Relaxed structures: KTaO3/KTa0.5Sb0.5O3 on GdScO3(001)

Each layer is strained to the substrate's lattice, and an alloy is one ordered cell. In a superlattice, the layers' middles were held while the interfaces relaxed.

A superlattice of the two layers (K24O72Sb5Ta19), relaxed in r2SCAN:
120
Lattice="5.601 0 0 0 5.601 0 -0.0032 0 47.8866" pbc="T T T"
O 2.798 2.8 1.987
K 5.599 2.8 1.984
K 2.798 5.6 1.984
O 5.599 5.6 1.986
Sb 5.599 0 3.976
O 1.399 1.4 3.974
O 4.198 1.4 3.974
Ta 2.799 2.8 3.981
O 1.399 4.2 3.974
O 4.198 4.2 3.974
K 2.799 0 5.968
O 5.599 0 5.965
O 2.799 2.8 5.973
K 5.599 2.8 5.968
Ta 5.6 0 7.957
O 1.399 1.4 7.957
O 4.199 1.4 7.957
Sb 2.799 2.8 7.957
O 1.399 4.201 7.957
O 4.199 4.201 7.957
K 2.799 0 9.946
O 5.6 0 9.945
O 2.799 2.8 9.947
K 5.6 2.8 9.946
Sb 5.599 0 11.935
O 1.398 1.4 11.935
O 4.199 1.4 11.935
Ta 2.799 2.8 11.935
O 1.398 4.201 11.935
O 4.199 4.201 11.935
K 2.798 0 13.925
O 5.599 0 13.925
O 2.799 2.801 13.924
K 5.599 2.801 13.925
Ta 5.599 0 15.914
O 1.398 1.4 15.913
O 4.199 1.4 15.913
Sb 2.799 2.801 15.913
O 1.398 4.201 15.913
O 4.199 4.201 15.913
O -0.001 0 17.907
K 2.8 0 17.903
K -0.001 2.801 17.903
O 2.8 2.801 17.899
Sb -0.001 0 19.897
O 1.4 1.401 19.899
O 4.2 1.401 19.899
Ta 2.8 2.801 19.892
O 1.4 4.201 19.899
O 4.2 4.2 19.899
O 0 0 21.888
K 2.8 0 21.891
K 0 2.801 21.891
O 2.8 2.801 21.887
Ta 0 0 23.885
O 1.401 1.401 23.889
O 4.2 1.401 23.889
Ta 2.8 2.801 23.884
O 1.4 4.201 23.889
O 4.2 4.201 23.889
O -0.001 0 25.877
K 2.8 0 25.883
K -0.001 2.801 25.883
O 2.8 2.801 25.887
Ta -0.002 0 27.884
O 1.398 1.4 27.883
O 4.2 1.4 27.883
Ta 2.799 2.801 27.881
O 1.398 4.201 27.883
O 4.2 4.202 27.883
K 2.798 0 29.883
O 5.598 0 29.882
K -0.002 2.801 29.883
O 2.798 2.801 29.884
Ta 5.598 0 31.883
O 1.397 1.401 31.883
O 4.197 1.4 31.884
Ta 2.797 2.8 31.883
O 1.398 4.201 31.883
O 4.198 4.2 31.884
O -0.002 0 33.884
K 2.797 0 33.884
O 2.796 2.801 33.884
K 5.598 2.8 33.884
Ta 5.598 0 35.884
O 1.397 1.401 35.885
O 4.197 1.4 35.884
Ta 2.797 2.8 35.884
O 1.398 4.201 35.885
O 4.198 4.2 35.884
K 2.797 0 37.885
O 5.597 0 37.885
O 2.798 2.8 37.885
K 5.598 2.801 37.885
Ta 5.597 0 39.883
O 1.396 1.4 39.884
O 4.197 1.4 39.884
Ta 2.797 2.8 39.884
O 1.396 4.2 39.884
O 4.197 4.201 39.884
O 2.796 2.8 41.882
K 5.596 2.8 41.883
K 2.796 5.6 41.883
O 5.596 5.6 41.884
O 1.395 1.399 43.882
O 4.196 1.399 43.882
Ta 2.795 2.8 43.883
O 1.394 4.2 43.882
O 4.196 4.201 43.882
Ta 5.596 5.6 43.881
O 2.795 2.8 45.876
K 5.595 2.8 45.88
K 2.795 5.6 45.88
O 5.596 5.6 45.886
O 1.395 1.4 47.873
O 4.195 1.4 47.873
Ta 2.795 2.8 47.878
O 1.395 4.199 47.873
O 4.195 4.2 47.873
Ta 5.595 5.6 47.877
